Relaxed structures: Pca21 ZrO2(110) on Ia-3 Sc2O3(110)

2 cells of ZrO2(110) on 1 of Sc2O3(110), with [1-1-1] along [1-1-1]; the film is strained by −3.2% and −4.8% in the plane and +3.5% along its normal. The learned potential PET-MAD placed the film on the substrate, for up to three pairs of terminations. DFT then relaxed up to 6 Å on each side of the interface, with the rest of the substrate held and the rest of the film rigid, and the same atoms of each slab alone.

The interface (152 O, 48 Sc and 40 Zr atoms), relaxed in r2SCAN+rVV10:
240
Lattice="8.5228 0 0 -2.8409 8.0354 0 0 0 53.76" pbc="T T F"
O 5.252 0.991 7.546
O 0.885 1.275 7.462
O 0.315 6.831 7.456
Sc 4.626 2.942 7.578
O 3.568 4.7 7.619
Sc 1.642 5.369 7.739
Sc 7.327 1.28 7.763
O 6.525 3.292 7.775
O 4.826 7.355 7.818
Sc -1.615 7.319 7.906
O 0.819 4.048 8.942
Sc 4.08 0.155 8.96
O 3.53 2.274 9.101
Sc 4.32 6.022 9.201
Sc 1.431 2.044 9.265
O 6.374 5.714 9.25
O 2.201 6.366 9.368
O 2.016 0.049 9.621
O -0.637 1.825 9.63
Sc -1.215 3.912 9.561
Sc 1.647 4.875 10.832
O 4.854 0.717 10.862
O 3.778 4.79 10.949
O 4.861 7.302 10.879
Sc 4.061 2.735 11.075
O 6.09 3.157 11.133
Sc -1.639 6.75 11.05
O 1.902 2.85 11.208
O -0.4 5.02 11.208
Sc 6.887 1.134 11.3
O -0.671 7.935 12.444
O 1.902 5.987 12.518
Sc 4.059 6.17 12.518
O -0.413 2.155 12.693
Sc 4.261 0 12.767
Sc -1.421 4.018 12.767
O 6.095 5.88 12.84
Sc 1.623 1.865 13.015
O 3.78 2.048 13.015
O 6.353 0.101 13.089
O 6.095 3.023 14.343
O 3.78 5.217 14.348
Sc -1.218 6.888 14.258
O -0.413 4.885 14.416
Sc 7.305 1.291 14.506
Sc 1.623 5.309 14.506
O 1.902 3.248 14.596
O 0.818 0.727 14.67
O 0.818 7.311 14.665
Sc 4.059 3.157 14.755
O 3.659 8.032 15.924
Sc 6.9 4.161 15.998
O -2.17 6.255 15.998
O 3.512 1.679 16.172
Sc 1.421 2.009 16.246
Sc 4.261 6.027 16.246
O -0.671 2.338 16.32
O 2.17 5.798 16.494
Sc 1.623 7.892 16.494
O 4.864 4.021 16.568
Sc 7.305 0.861 17.737
O 2.023 3.291 17.822
O -0.818 4.742 17.827
O 0.939 0.77 17.896
Sc 4.059 2.727 17.986
Sc -1.623 6.744 17.986
O 5.269 0.995 18.149
O 4.743 6.836 18.144
O 0.413 7.168 18.076
Sc 1.218 5.165 18.234
O 5.01 3.917 19.403
O 7.584 1.969 19.477
Sc 1.218 2.152 19.477
Sc 4.261 0 19.725
Sc -1.421 4.018 19.725
O 2.428 6.173 19.652
O 3.254 1.862 19.799
O 0.671 4.119 20.047
Sc 4.464 5.883 19.974
O -1.902 6.066 19.974
Sc 4.464 2.87 21.217
O 0.939 1.2 21.307
O 0.413 7.04 21.301
O 5.269 0.867 21.375
Sc 7.305 1.291 21.465
Sc 1.623 5.309 21.465
O 6.5 3.294 21.624
O 3.659 4.745 21.629
O 4.743 7.266 21.555
Sc -1.623 7.174 21.713
Sc 4.042 0.148 22.939
O 3.504 2.249 22.941
O 0.844 4.014 22.871
O 6.345 5.691 23.113
Sc 1.42 2.013 23.183
Sc 4.253 6.019 23.228
O 2.174 6.361 23.284
O 7.861 1.775 23.429
Sc -1.192 3.874 23.419
O 2.014 0.004 23.516
Sc 1.659 4.891 24.701
O 4.776 0.726 24.755
O 4.854 7.293 24.816
Sc 4.06 2.751 24.913
O 3.778 4.802 24.896
Sc -1.639 6.714 24.891
O 6.119 3.138 24.962
Sc 6.831 1.126 25.126
O 1.889 2.833 25.071
O -0.358 5.034 25.05
O -0.801 7.902 26.375
O -0.461 2.019 26.623
Sc -1.343 3.974 26.615
O 6.148 5.762 26.632
O 1.908 5.928 26.583
Sc 4.107 6.243 26.59
Sc 1.334 8.021 26.695
O 6.173 0.163 26.843
Sc 1.582 1.867 26.861
O 3.729 2.014 26.882
O 6.054 3.16 27.961
Zr -1.484 6.888 28.204
O 1.938 3.217 28.358
O -0.494 4.949 28.386
O 3.751 5.01 28.418
O 4.942 7.137 28.353
Zr 7.188 1.107 28.474
O 0.554 7.327 28.55
O 0.958 0.876 28.611
Zr 1.573 5.279 28.59
Zr 4.221 3.015 28.668
O 5.253 1.191 29.167
O -0.625 2.531 29.749
O 2.416 6.533 29.928
Zr 4.409 6.148 30.23
Zr 1.347 2.103 30.261
O -1.943 6.23 30.255
Zr 4.168 0.149 30.478
O 3.414 2.372 30.501
O 5.186 4.119 30.483
Zr -1.24 4.26 30.459
O 7.336 0.149 30.639
O 1.134 4.304 30.57
O 2.184 0.248 30.798
O 5.121 1.081 32.124
O 3.519 5.75 32.107
O 0.596 1.972 32.174
O 6.713 3.016 32.247
O -0.589 5.096 32.215
Zr 4.561 3.087 32.276
O 1.049 6.987 32.285
Zr -1.14 7.075 32.357
Zr 7.258 1.039 32.463
Zr 1.6 5.016 32.49
O 2.723 3.384 33.035
O 5.542 7.398 33.018
O 2.481 0.631 33.455
O 5.322 4.649 33.455
Zr 4.369 0.074 34.076
Zr -1.313 4.092 34.076
Zr 1.463 2.162 34.224
Zr 4.304 6.18 34.224
O 6.43 0.169 34.336
O 0.748 4.186 34.336
O -0.605 2.086 34.416
O 4.657 2.156 34.402
O 2.236 6.104 34.416
O -1.025 6.173 34.402
O 2.431 2.957 35.931
O 6.421 3.919 35.946
O 5.272 6.974 35.931
O 0.739 7.937 35.946
O 1.121 0.914 36.011
O 3.962 4.931 36.011
Zr 7.492 0.912 36.124
Zr 1.811 4.929 36.124
Zr 4.554 2.954 36.272
Zr -1.128 6.972 36.272
O 5.709 1.36 36.89
O 0.027 5.378 36.89
O -0.246 2.56 37.235
O 2.595 6.577 37.235
Zr 1.642 2.002 37.855
Zr 4.483 6.02 37.855
Zr 4.418 0.072 38.004
Zr -1.264 4.09 38.004
O 3.703 2.097 38.115
O -1.979 6.115 38.115
O 7.612 0.066 38.181
O 5.191 4.014 38.196
O 1.93 4.084 38.181
O -0.491 8.032 38.196
O 5.386 0.867 39.711
O 0.853 1.83 39.726
O -0.296 4.885 39.711
O 3.694 5.847 39.726
O 6.917 2.842 39.791
O 1.235 6.859 39.791
Zr 4.766 2.84 39.903
Zr -0.916 6.857 39.903
Zr 7.509 0.865 40.051
Zr 1.827 4.883 40.051
O 2.982 3.288 40.67
O 5.823 7.306 40.67
O 2.637 0.336 41.118
O 5.478 4.354 41.118
Zr -1.098 3.922 41.691
Zr 1.743 7.94 41.691
O 6.638 0.035 41.786
Zr 1.802 2.014 41.8
O 0.956 4.053 41.786
Zr 4.643 6.031 41.8
O -0.27 1.917 41.914
O 2.571 5.934 41.914
O 4.483 1.902 42.077
O -1.199 5.92 42.077
O 6.686 3.097 43.535
O 1.004 7.114 43.535
O 1.312 0.731 43.57
Zr 7.587 0.933 43.562
O 4.153 4.748 43.57
Zr 1.905 4.951 43.562
O 2.387 2.92 43.761
O 5.228 6.938 43.761
O 5.635 0.781 44.14
Zr 4.642 2.731 44.077
O -0.047 4.799 44.14
Zr -1.04 6.749 44.077
O -0.459 1.66 45.327
O 2.382 5.677 45.327
Zr 1.75 1.768 45.432
Zr 4.591 5.786 45.432
Zr -0.994 3.719 45.5
Zr 1.847 7.737 45.5
O 3.813 1.745 45.642
O -1.869 5.763 45.642
O 5.378 3.739 45.761
O -0.304 7.756 45.761
O 0.909 3.366 46.317
O 3.75 7.384 46.317

The strained slab of Pca21 ZrO2(110) alone (80 O and 40 Zr atoms), relaxed in r2SCAN+rVV10:
120
Lattice="8.5228 0 0 -2.8409 8.0354 0 0 0 32" pbc="T T F"
O 6.087 2.712 6.739
O 0.405 6.73 6.739
O 2.091 3.032 7.292
O 4.932 7.049 7.292
O 0.746 0.887 7.428
O 3.586 4.905 7.428
Zr 7.061 1.035 7.549
Zr 1.379 5.052 7.549
Zr 4.305 2.972 7.616
Zr -1.377 6.99 7.616
O 4.943 0.858 7.741
O -0.739 4.876 7.741
O -0.772 2.285 8.924
O 2.069 6.303 8.924
Zr 1.403 2.006 8.982
Zr 4.244 6.024 8.982
O 5.178 3.959 9.296
O -0.504 7.976 9.296
O 6.744 0.029 9.53
Zr 4.412 0.166 9.499
O 3.464 2.217 9.482
O 1.062 4.046 9.53
Zr -1.27 4.184 9.499
O 6.304 6.234 9.482
O 0.677 1.557 10.979
O 3.518 5.575 10.979
O 5.114 1.131 11.149
O -0.568 5.149 11.149
O 6.728 2.994 11.277
Zr 4.512 3.121 11.254
O 1.046 7.012 11.277
Zr -1.169 7.138 11.254
Zr 7.279 1.01 11.362
Zr 1.597 5.027 11.362
O 2.646 3.327 11.934
O 5.487 7.344 11.934
O 2.482 0.631 12.395
O 5.323 4.649 12.395
Zr 4.37 0.073 13.015
Zr -1.312 4.091 13.015
Zr 1.464 2.161 13.163
Zr 4.305 6.179 13.163
O 6.431 0.168 13.275
O 4.658 2.155 13.341
O 0.749 4.186 13.275
O -1.024 6.173 13.341
O -0.604 2.086 13.355
O 2.237 6.103 13.355
O 2.432 2.956 14.87
O 6.422 3.919 14.885
O 5.273 6.974 14.87
O 0.74 7.936 14.885
O 1.122 0.913 14.95
O 3.963 4.931 14.95
Zr 7.494 0.911 15.063
Zr 1.812 4.929 15.063
Zr 4.555 2.954 15.211
Zr -1.127 6.972 15.211
O 5.71 1.359 15.829
O 0.029 5.377 15.829
O -0.245 2.559 16.174
O 2.596 6.577 16.174
Zr 1.643 2.002 16.795
Zr 4.484 6.019 16.795
Zr 4.419 0.072 16.943
Zr -1.263 4.09 16.943
O 7.613 0.066 17.121
O 3.704 2.096 17.055
O 5.192 4.014 17.135
O 1.931 4.083 17.121
O -1.978 6.114 17.055
O -0.49 8.031 17.135
O 5.387 0.866 18.65
O -0.295 4.884 18.65
O 0.855 1.829 18.665
O 6.918 2.841 18.73
O 3.696 5.847 18.665
O 1.236 6.859 18.73
Zr 4.767 2.839 18.843
Zr -0.915 6.857 18.843
Zr 7.51 0.864 18.991
Zr 1.829 4.882 18.991
O 2.984 3.288 19.609
O 5.825 7.305 19.609
O 2.638 0.336 20.057
O 5.479 4.354 20.057
Zr -1.097 3.922 20.63
Zr 1.744 7.939 20.63
O 6.639 0.034 20.726
Zr 1.803 2.013 20.74
O 0.957 4.052 20.726
Zr 4.644 6.031 20.74
O -0.269 1.916 20.853
O 2.572 5.934 20.853
O 4.484 1.901 21.016
O -1.198 5.919 21.016
O 1.313 0.73 22.509
Zr 7.588 0.932 22.502
O 6.687 3.096 22.474
O 4.154 4.748 22.509
Zr 1.906 4.95 22.502
O 1.005 7.114 22.474
O 2.388 2.92 22.7
O 5.229 6.937 22.7
Zr 4.643 2.731 23.016
Zr -1.039 6.748 23.016
O 5.636 0.78 23.079
O -0.045 4.798 23.079
O -0.458 1.659 24.266
O 2.383 5.677 24.266
Zr 1.751 1.768 24.371
Zr -0.993 3.718 24.439
Zr 4.592 5.785 24.371
Zr 1.848 7.736 24.439
O 3.814 1.744 24.581
O -1.868 5.762 24.581
O 5.379 3.738 24.7
O -0.303 7.756 24.7
O 0.91 3.366 25.256
O 3.751 7.383 25.256

The interface (152 O, 48 Sc and 40 Zr atoms), relaxed in r2SCAN+rVV10:
240
Lattice="8.5228 0 0 -2.8409 8.0354 0 0 0 53.76" pbc="T T F"
O 5.066 3.939 7.315
O 7.678 1.97 7.396
O 3.161 1.71 7.548
O 2.603 6.439 7.53
Sc 1.154 2.233 7.569
Sc 7.046 3.997 7.738
Sc 1.405 8.003 7.751
O 0.702 4.106 7.877
Sc 4.493 5.791 7.903
O -1.932 6.009 7.898
Sc 4.391 2.844 8.908
O 0.416 7.025 9.143
O 5.226 0.878 9.202
O 0.933 1.186 9.224
Sc 1.641 5.304 9.218
Sc 7.297 1.265 9.301
O 3.645 4.728 9.447
O 6.461 3.25 9.505
O 4.749 7.262 9.461
Sc -1.66 7.117 9.551
O 0.826 4.019 10.708
Sc 4.036 0.143 10.845
O 3.503 2.229 10.782
O 6.346 5.679 10.991
Sc 1.421 2.01 11.082
Sc 4.25 6.023 11.066
O 2.167 6.352 11.106
O 7.85 1.783 11.307
Sc -1.213 3.865 11.305
O -0.802 8.019 11.377
Sc 1.623 4.879 12.529
O 4.864 0.724 12.619
O 4.864 7.308 12.613
O 3.78 4.787 12.687
Sc 4.059 2.727 12.777
Sc -1.623 6.744 12.777
O 1.902 2.818 12.935
O 6.095 3.15 12.867
O -0.413 5.013 12.941
Sc 6.9 1.148 13.025
O -0.671 7.935 14.195
O 1.902 5.987 14.268
Sc 4.059 6.17 14.268
O -0.413 2.155 14.443
Sc 4.261 0 14.517
Sc -1.421 4.018 14.517
O 6.095 5.88 14.59
O 6.353 0.101 14.839
Sc 1.623 1.865 14.765
O 3.78 2.048 14.765
Sc -1.218 6.888 16.008
O 6.095 3.023 16.093
O 3.78 5.217 16.098
O -0.413 4.885 16.167
Sc 7.305 1.291 16.256
O 1.902 3.248 16.346
Sc 1.623 5.309 16.256
O 0.818 0.727 16.42
O 0.818 7.311 16.415
Sc 4.059 3.157 16.505
Sc 6.9 4.161 17.748
O -2.17 6.255 17.748
O 3.659 8.032 17.674
O 3.512 1.679 17.922
Sc 1.421 2.009 17.996
Sc 4.261 6.027 17.996
O -0.671 2.338 18.07
O 2.17 5.798 18.245
Sc 1.623 7.892 18.245
O 4.864 4.021 18.318
Sc 7.305 0.861 19.488
O 0.939 0.77 19.646
O 2.023 3.291 19.572
O -0.818 4.742 19.578
Sc 4.059 2.727 19.736
Sc -1.623 6.744 19.736
O 0.413 7.168 19.826
O 5.269 0.995 19.9
O 4.743 6.836 19.894
Sc 1.218 5.165 19.984
O 7.584 1.969 21.227
Sc 1.218 2.152 21.227
O 5.01 3.917 21.154
O 2.428 6.173 21.402
Sc 4.261 0 21.476
O 3.254 1.862 21.549
Sc -1.421 4.018 21.476
Sc 4.464 5.883 21.724
O -1.902 6.066 21.724
O 0.671 4.119 21.798
O 0.949 1.172 23.021
Sc 4.47 2.864 22.953
O 5.273 0.859 23.123
O 0.409 7.056 23.06
Sc 7.304 1.272 23.182
Sc 1.622 5.32 23.227
O 4.737 7.255 23.293
O 6.498 3.294 23.351
O 3.652 4.736 23.368
Sc -1.626 7.168 23.455
Sc 4.07 0.133 24.716
O 3.549 2.231 24.686
O 0.806 4.042 24.66
Sc 1.44 2.029 24.884
O 6.351 5.732 24.874
Sc 4.227 6.02 24.936
O 2.161 6.364 25.003
O 7.87 1.742 25.123
Sc -1.231 3.889 25.15
O 2.041 0.034 25.302
Sc 1.549 4.842 26.549
O 4.837 7.233 26.522
O 4.839 0.755 26.622
O 6.115 3.146 26.636
O 3.718 4.786 26.584
O 1.919 2.732 26.736
Sc 4.089 2.765 26.667
Sc -1.629 6.827 26.684
Sc 6.917 1.101 26.825
O -0.523 5.075 26.853
O 2.041 6.311 27.857
O -0.482 2.194 28.035
Zr 4.116 5.961 28.314
O 2.187 0 28.396
Zr -1.409 4.011 28.485
O 6.196 6.203 28.513
Zr 4.318 0.037 28.595
O 3.629 2.098 28.585
Zr 1.523 2.146 28.727
O 6.565 0.023 28.767
O 1.003 4.112 28.777
O 5.045 4.106 28.84
O 3.27 5.555 30.235
O 0.497 1.259 30.26
O -0.842 5.018 30.282
O 0.826 6.901 30.336
Zr -1.357 7.032 30.258
O 4.911 0.941 30.4
O 6.631 2.812 30.389
Zr 4.421 2.955 30.413
Zr 7.057 0.811 30.637
Zr 1.358 4.937 30.593
O 2.356 2.986 30.729
O 5.293 7.077 31.037
O 2.249 0.358 31.677
O 5.091 4.386 31.723
Zr 7.044 3.985 32.196
Zr 1.314 7.963 32.21
Zr 1.307 1.958 32.348
Zr 4.12 6.001 32.346
O 0.637 3.995 32.368
O 6.254 0.013 32.456
O 7.781 1.917 32.527
O 4.296 2.018 32.537
O 2.054 5.945 32.523
O -1.231 6.006 32.559
O 0.926 0.757 34.136
O 2.235 2.8 34.056
O 6.226 3.763 34.071
O 3.767 4.775 34.136
O 5.076 6.818 34.056
O 0.544 7.78 34.071
Zr 7.297 0.755 34.249
Zr 1.615 4.773 34.249
Zr 4.359 2.798 34.397
Zr -1.323 6.816 34.397
O 5.514 1.204 35.015
O -0.168 5.221 35.015
O -0.441 2.403 35.36
O 2.4 6.421 35.36
Zr 1.447 1.846 35.98
Zr 4.288 5.863 35.98
Zr 7.064 3.934 36.129
Zr 1.382 7.951 36.129
O 3.508 1.94 36.24
O 6.349 5.958 36.24
O 1.735 3.927 36.306
O 4.995 3.858 36.321
O -0.687 7.876 36.321
O 4.575 7.945 36.306
O 5.191 0.711 37.836
O -0.491 4.728 37.836
O 0.658 1.673 37.851
O 6.722 2.685 37.916
O 3.499 5.691 37.851
O 1.04 6.703 37.916
Zr 4.57 2.683 38.028
Zr -1.111 6.701 38.028
Zr 7.314 0.708 38.176
Zr 1.632 4.726 38.176
O 2.787 3.132 38.795
O 5.628 7.149 38.795
O 2.514 0.314 39.14
O 5.355 4.331 39.14
Zr -1.28 3.774 39.76
Zr 1.561 7.792 39.76
Zr 1.496 1.844 39.908
Zr 4.337 5.862 39.908
O 0.781 3.869 40.02
O 3.622 7.886 40.02
O -0.573 1.768 40.1
O 4.689 1.838 40.086
O 2.268 5.786 40.1
O -0.992 5.856 40.086
O 2.466 2.638 41.612
O 6.443 3.618 41.626
O 5.307 6.655 41.612
O 0.761 7.636 41.626
O 1.139 0.587 41.675
O 3.98 4.605 41.675
Zr 7.513 0.61 41.777
Zr 1.831 4.628 41.777
Zr 4.617 2.627 41.939
Zr -1.065 6.645 41.939
O 5.772 1.061 42.64
O 0.091 5.079 42.64
O -0.211 2.308 42.85
O 2.63 6.325 42.85
Zr 1.656 1.682 43.488
Zr 4.497 5.7 43.488
O 3.733 1.735 43.814
Zr -1.192 3.739 43.836
O 2.079 3.808 43.82
O -1.949 5.752 43.814
Zr 1.649 7.756 43.836
O 4.92 7.825 43.82
O 5.196 3.715 43.884
O -0.486 7.733 43.884
O 0.82 1.695 45.283
O 3.66 5.713 45.283
Zr 4.769 2.468 45.449
Zr -0.912 6.485 45.449
O 5.483 0.558 45.488
O -0.199 4.576 45.488
Zr 7.694 0.605 45.59
O 6.8 2.608 45.567
Zr 2.012 4.623 45.59
O 1.118 6.626 45.567
O 3.256 3.257 46.472
O -2.425 7.275 46.472

The strained slab of Pca21 ZrO2(110) alone (80 O and 40 Zr atoms), relaxed in r2SCAN+rVV10:
120
Lattice="8.5228 0 0 -2.8409 8.0354 0 0 0 32" pbc="T T F"
O -0.464 2.889 6.602
O 2.377 6.906 6.602
O 3.407 1.993 7.516
Zr 1.219 2.157 7.48
O 6.248 6.011 7.517
Zr 4.06 6.175 7.48
Zr 3.958 0.037 7.62
O 1.914 0.067 7.596
O 4.755 4.084 7.596
Zr 6.799 4.055 7.62
O 7.409 0.058 7.812
O 1.727 4.075 7.812
O 4.982 0.847 9.195
Zr 4.293 2.873 9.247
O -0.7 4.864 9.195
Zr -1.388 6.891 9.247
O 0.43 1.973 9.259
O 6.446 2.823 9.254
O 3.272 5.991 9.259
O 0.764 6.841 9.254
Zr 7.09 0.853 9.588
Zr 1.408 4.87 9.588
O 2.629 3.334 10.252
O 5.47 7.352 10.252
O 2.305 0.524 10.421
O 5.146 4.542 10.421
Zr 6.995 3.953 11.135
Zr 1.313 7.971 11.135
Zr 1.29 2.004 11.294
Zr 4.131 6.022 11.294
O 6.226 0 11.406
O 0.544 4.018 11.406
O 7.721 1.936 11.467
O 4.493 2.002 11.453
O -1.189 6.019 11.453
O 2.039 5.954 11.467
O 2.239 2.802 12.979
O 6.229 3.765 12.994
O 5.08 6.82 12.979
O 0.547 7.783 12.994
O 0.929 0.759 13.059
O 3.77 4.777 13.059
Zr 7.301 0.757 13.171
Zr 1.619 4.775 13.171
Zr 4.362 2.8 13.319
Zr -1.32 6.818 13.319
O 5.518 1.206 13.938
O -0.164 5.224 13.938
O -0.438 2.405 14.283
O 2.403 6.423 14.283
Zr 1.45 1.848 14.903
Zr 4.291 5.866 14.903
Zr 7.067 3.936 15.051
Zr 1.385 7.954 15.051
O 3.511 1.943 15.163
O 1.738 3.93 15.229
O 4.999 3.86 15.243
O 6.352 5.96 15.163
O -0.683 7.878 15.243
O 4.579 7.947 15.229
O 5.194 0.713 16.758
O 0.662 1.675 16.773
O 6.725 2.688 16.839
O -0.488 4.731 16.758
O 3.502 5.693 16.773
O 1.044 6.705 16.839
Zr 4.574 2.686 16.951
Zr -1.108 6.703 16.951
Zr 7.317 0.711 17.099
Zr 1.635 4.728 17.099
O 2.791 3.134 17.717
O 5.632 7.152 17.717
O 2.517 0.316 18.062
O 5.358 4.334 18.062
Zr -1.277 3.776 18.683
Zr 1.564 7.794 18.683
Zr 1.499 1.846 18.831
Zr 4.34 5.864 18.831
O 0.784 3.871 18.943
O 3.625 7.889 18.943
O -0.569 1.771 19.023
O 4.693 1.84 19.009
O 2.272 5.788 19.023
O -0.989 5.858 19.009
O 2.469 2.64 20.534
O 6.446 3.62 20.549
O 5.31 6.658 20.534
O 0.764 7.638 20.549
O 1.142 0.589 20.597
O 3.983 4.607 20.597
Zr 7.516 0.613 20.7
Zr 1.835 4.63 20.7
Zr 4.62 2.63 20.862
Zr -1.062 6.647 20.862
O 5.776 1.063 21.562
O 0.094 5.081 21.562
O -0.207 2.31 21.772
O 2.634 6.327 21.772
Zr 1.659 1.685 22.411
Zr 4.5 5.702 22.411
O 3.736 1.737 22.736
O 2.083 3.81 22.743
O -1.946 5.755 22.736
O 4.924 7.827 22.743
Zr -1.188 3.741 22.759
O 5.2 3.718 22.806
O -0.482 7.735 22.806
Zr 1.653 7.758 22.759
O 0.823 1.698 24.205
O 3.664 5.715 24.205
O 5.486 0.561 24.411
Zr 4.773 2.47 24.372
O -0.196 4.578 24.411
Zr -0.909 6.488 24.372
Zr 7.697 0.608 24.512
O 6.803 2.61 24.489
Zr 2.015 4.625 24.512
O 1.121 6.628 24.489
O 3.26 3.26 25.395
O -2.422 7.277 25.395

The interface (152 O, 48 Sc and 40 Zr atoms), relaxed in r2SCAN+rVV10:
240
Lattice="8.5228 0 0 -2.8409 8.0354 0 0 0 53.76" pbc="T T F"
O 0.885 1.275 7.395
O 0.315 6.831 7.39
O 5.252 0.991 7.48
Sc 4.626 2.942 7.511
O 3.568 4.7 7.553
Sc 7.327 1.28 7.696
O 6.525 3.292 7.708
Sc 1.642 5.369 7.673
Sc -1.615 7.319 7.84
O 4.826 7.355 7.752
Sc 4.08 0.155 8.894
O 0.819 4.048 8.875
O 3.53 2.274 9.034
Sc 4.32 6.022 9.134
Sc 1.431 2.044 9.198
O 6.374 5.714 9.184
O 2.201 6.366 9.301
Sc -1.215 3.912 9.495
O 2.016 0.049 9.554
O -0.637 1.825 9.564
O 4.854 0.717 10.796
Sc 1.647 4.875 10.766
O 4.861 7.302 10.813
O 3.778 4.79 10.883
Sc 4.061 2.735 11.009
Sc -1.639 6.75 10.984
O 1.902 2.85 11.142
O 6.09 3.157 11.066
O -0.4 5.02 11.141
Sc 6.887 1.134 11.233
O -0.671 7.935 12.378
O 1.902 5.987 12.452
Sc 4.059 6.17 12.452
O -0.413 2.155 12.626
Sc 4.261 0 12.7
Sc -1.421 4.018 12.7
O 6.095 5.88 12.774
Sc 1.623 1.865 12.948
O 3.78 2.048 12.948
O 6.353 0.101 13.022
Sc -1.218 6.888 14.191
O 6.095 3.023 14.276
O -0.413 4.885 14.35
O 3.78 5.217 14.281
Sc 7.305 1.291 14.44
Sc 1.623 5.309 14.44
O 1.902 3.248 14.53
O 0.818 0.727 14.604
O 0.818 7.311 14.598
Sc 4.059 3.157 14.688
Sc 6.9 4.161 15.931
O -2.17 6.255 15.931
O 3.659 8.032 15.857
O 3.512 1.679 16.106
Sc 1.421 2.009 16.18
Sc 4.261 6.027 16.18
O -0.671 2.338 16.253
O 2.17 5.798 16.428
Sc 1.623 7.892 16.428
O 4.864 4.021 16.502
Sc 7.305 0.861 17.671
O 0.939 0.77 17.829
O 2.023 3.291 17.756
O -0.818 4.742 17.761
Sc 4.059 2.727 17.919
Sc -1.623 6.744 17.919
O 0.413 7.168 18.009
O 5.269 0.995 18.083
O 4.743 6.836 18.078
Sc 1.218 5.165 18.168
O 5.01 3.917 19.337
O 7.584 1.969 19.411
Sc 1.218 2.152 19.411
O 2.428 6.173 19.585
Sc 4.261 0 19.659
O 3.254 1.862 19.733
Sc -1.421 4.018 19.659
Sc 4.464 5.883 19.907
O -1.902 6.066 19.907
O 0.671 4.119 19.981
O 0.939 1.2 21.24
Sc 4.464 2.87 21.15
O 0.413 7.04 21.235
O 5.269 0.867 21.309
Sc 7.305 1.291 21.399
Sc 1.623 5.309 21.399
O 4.743 7.266 21.489
O 6.5 3.294 21.557
O 3.659 4.745 21.562
Sc -1.623 7.174 21.647
O 0.815 4.027 22.812
Sc 4.047 0.141 22.891
O 3.49 2.241 22.867
Sc 1.413 2.015 23.111
O 6.382 5.689 23.051
Sc 4.282 6.02 23.134
O 2.174 6.361 23.207
O 7.853 1.784 23.354
Sc -1.218 3.875 23.377
O 2.016 0.01 23.467
Sc 1.623 4.897 24.61
O 4.806 0.729 24.706
O 4.934 7.272 24.679
Sc 4.036 2.722 24.83
O 3.76 4.789 24.756
O 6.073 3.134 24.945
Sc -1.582 6.736 24.885
Sc 6.837 1.095 25.003
O 1.857 2.832 25.009
O -0.408 4.976 25.048
O -0.654 7.867 26.349
O 1.881 5.968 26.433
Sc 4.097 6.095 26.392
O -0.519 2.054 26.538
Sc 7.112 3.987 26.605
O 6.35 0.012 26.675
O 6.13 5.833 26.718
Sc 1.59 1.781 26.77
O 3.71 2.029 26.775
Sc 1.433 8.03 26.811
O 3.702 4.696 27.811
O -0.399 4.769 28.182
O 0.824 0.765 28.34
Zr 7.198 1.028 28.268
Zr 1.606 5.087 28.332
O 6.254 3.085 28.365
Zr -1.483 6.827 28.373
O 1.861 3.025 28.525
Zr 4.189 2.894 28.596
O 0.621 7.039 28.593
O 5.109 0.861 28.705
O 4.737 7.062 28.762
O 2.388 5.507 30.112
O -2.002 5.831 30.122
O 7.813 1.664 30.155
O 3.45 1.96 30.263
Zr 6.974 3.822 30.332
O 1.902 0.005 30.439
Zr 1.318 1.966 30.377
O 4.751 4.048 30.366
Zr 1.27 8.009 30.384
Zr 4.322 6.072 30.486
O 0.412 3.854 30.789
O 3.181 7.761 31.033
O 0.562 6.485 31.607
O 6.141 2.491 31.652
Zr -1.374 6.932 32.13
Zr 4.215 2.961 32.157
Zr 7.149 0.89 32.288
O 2.143 2.853 32.328
Zr 1.489 4.886 32.269
O 5.08 6.854 32.334
O 0.655 0.975 32.409
O -1.567 4.843 32.428
O 4.041 0.875 32.468
O 3.529 4.976 32.457
O 6.217 0.072 33.977
O 5.068 3.127 33.992
O 0.535 4.09 33.977
O -0.614 7.145 33.992
O 7.527 2.115 34.057
O 1.845 6.133 34.057
Zr 1.155 2.117 34.169
Zr 3.996 6.135 34.169
Zr 4.094 0.074 34.318
Zr 6.935 4.092 34.318
O 2.938 1.668 34.936
O 5.779 5.686 34.936
O 0.371 0.469 35.281
O 3.212 4.487 35.281
Zr 7.006 1.026 35.901
Zr 1.324 5.044 35.901
Zr 4.23 2.956 36.049
Zr -1.452 6.974 36.049
O 4.945 0.931 36.161
O 1.036 2.962 36.227
O 6.298 3.032 36.241
O -0.737 4.949 36.161
O 0.616 7.049 36.241
O 3.877 6.98 36.227
O 1.73 0.187 37.837
O 7.794 1.199 37.772
O 3.262 2.162 37.756
O 4.572 4.205 37.837
O 2.112 5.216 37.772
O 6.103 6.179 37.756
Zr 3.882 0.189 37.949
Zr 6.723 4.206 37.949
Zr 1.139 2.164 38.097
Zr 3.979 6.181 38.097
O -0.017 3.758 38.715
O 2.824 7.776 38.715
O 5.939 2.558 39.06
O 0.257 6.576 39.06
Zr 4.051 3.116 39.681
Zr -1.631 7.134 39.681
Zr 6.957 1.028 39.829
Zr 1.275 5.046 39.829
O 1.99 3.021 39.941
O 4.831 7.039 39.941
O 3.763 1.034 40.007
O 0.502 1.104 40.021
O 3.343 5.121 40.021
O 6.604 5.052 40.007
O 5.987 0.234 41.532
O 4.851 3.272 41.547
O 0.305 4.252 41.532
O -0.831 7.29 41.547
O 7.314 2.285 41.595
O 1.632 6.303 41.595
Zr 0.94 2.262 41.698
Zr 3.78 6.279 41.698
Zr 3.836 0.245 41.86
Zr 6.677 4.262 41.86
O 2.68 1.811 42.56
O 5.521 5.829 42.56
O 0.14 0.565 42.77
O 2.981 4.582 42.77
Zr 6.797 1.19 43.409
Zr 1.115 5.207 43.409
O 4.72 1.137 43.734
O 0.691 3.082 43.741
O -0.962 5.155 43.734
O 3.532 7.1 43.741
Zr 3.962 3.151 43.757
O 6.097 3.174 43.804
Zr -1.72 7.169 43.757
O 0.415 7.192 43.804
O 7.633 1.177 45.203
O 1.951 5.194 45.203
Zr 3.683 0.404 45.37
O 2.97 2.314 45.409
Zr 6.524 4.422 45.37
O 5.811 6.331 45.409
O 1.653 0.264 45.488
Zr 0.759 2.267 45.511
O 4.494 4.282 45.488
Zr 3.6 6.285 45.511
O -0.486 3.632 46.393
O 2.355 7.65 46.393
